Relaxed surfaces of LaFe3B4O12 (R32)

Miller indices refer to the conventional cell with roughly a = 9.6 Å, c = 7.6 Å. A slab's termination, or an adsorbate's site, needn't be the most stable one. Unless it was free, the lattice is the bulk crystal's, which may come from another functional.

A (10-11) slab (16 B, 12 Fe, 4 La and 48 O atoms), relaxed in r2SCAN+U with the first 20 atoms held:
80
Lattice="7.5664 0 0 0 9.6427 0 0 0 26.144" pbc="T T F"
O 7.353 3.004 6.677
O 3.569 7.826 6.678
O 4.031 2.789 7.379
O 0.246 7.607 7.38
O 0.521 0.82 7.469
B 0.545 2.225 7.461
O 4.308 5.641 7.467
B 4.328 7.046 7.461
La 2.881 0.057 7.745
La 6.669 4.881 7.742
O 5.235 0.812 7.856
Fe 2.937 4.319 7.929
O 1.456 5.633 7.857
Fe 6.716 9.14 7.928
B 5.046 2.177 8.072
B 1.263 6.998 8.072
O 1.494 2.82 8.314
O 5.275 7.643 8.314
O 5.778 2.895 9.008
O 1.995 7.718 9.007
O 3.151 4.135 9.846
O 6.933 8.957 9.845
O 3.042 1.141 9.933
O 6.827 5.964 9.932
Fe 1.803 2.625 10.318
Fe 5.587 7.445 10.318
B 4.028 0.497 10.632
O 0.25 1.381 10.624
O 0.241 3.939 10.64
B 0.246 5.318 10.631
O 4.033 6.203 10.623
O 4.023 8.761 10.643
B 0.262 0.004 10.656
B 4.046 4.825 10.656
Fe 6.204 2.663 10.875
Fe 2.421 7.484 10.876
O 5.023 1.153 11.305
O 1.242 5.973 11.306
O 4.923 4.129 11.453
O 1.139 8.949 11.452
O 2.264 2.875 12.209
O 6.047 7.695 12.209
O 6.522 2.791 12.948
O 2.738 7.612 12.949
B 2.984 2.146 13.096
B 6.767 6.967 13.097
O 2.92 0.79 13.26
O 6.706 5.611 13.261
La 5.27 0.069 13.5
Fe 5.267 4.33 13.476
La 1.489 4.89 13.504
Fe 1.482 9.151 13.475
O 7.564 0.777 13.57
O 3.783 5.599 13.572
B 7.481 2.136 13.688
B 3.697 6.958 13.69
O 3.884 2.825 13.912
O 0.1 7.647 13.914
O 0.716 2.851 14.532
O 4.498 7.675 14.533
O 5.481 4.161 15.485
O 1.694 8.985 15.485
O 5.45 1.219 15.711
O 1.67 6.045 15.712
Fe 4.142 2.66 15.841
Fe 0.359 7.482 15.843
B 2.671 0.007 16.266
O 2.668 1.414 16.304
O 2.675 3.967 16.322
B 6.456 4.828 16.265
O 6.452 6.235 16.302
O 6.456 8.786 16.329
B 6.482 0.548 16.389
Fe 0.967 2.678 16.44
B 2.703 5.371 16.388
Fe 4.75 7.501 16.442
O 7.411 4.121 16.896
O 3.623 8.94 16.898
O 7.501 1.213 16.957
O 3.722 6.032 16.958
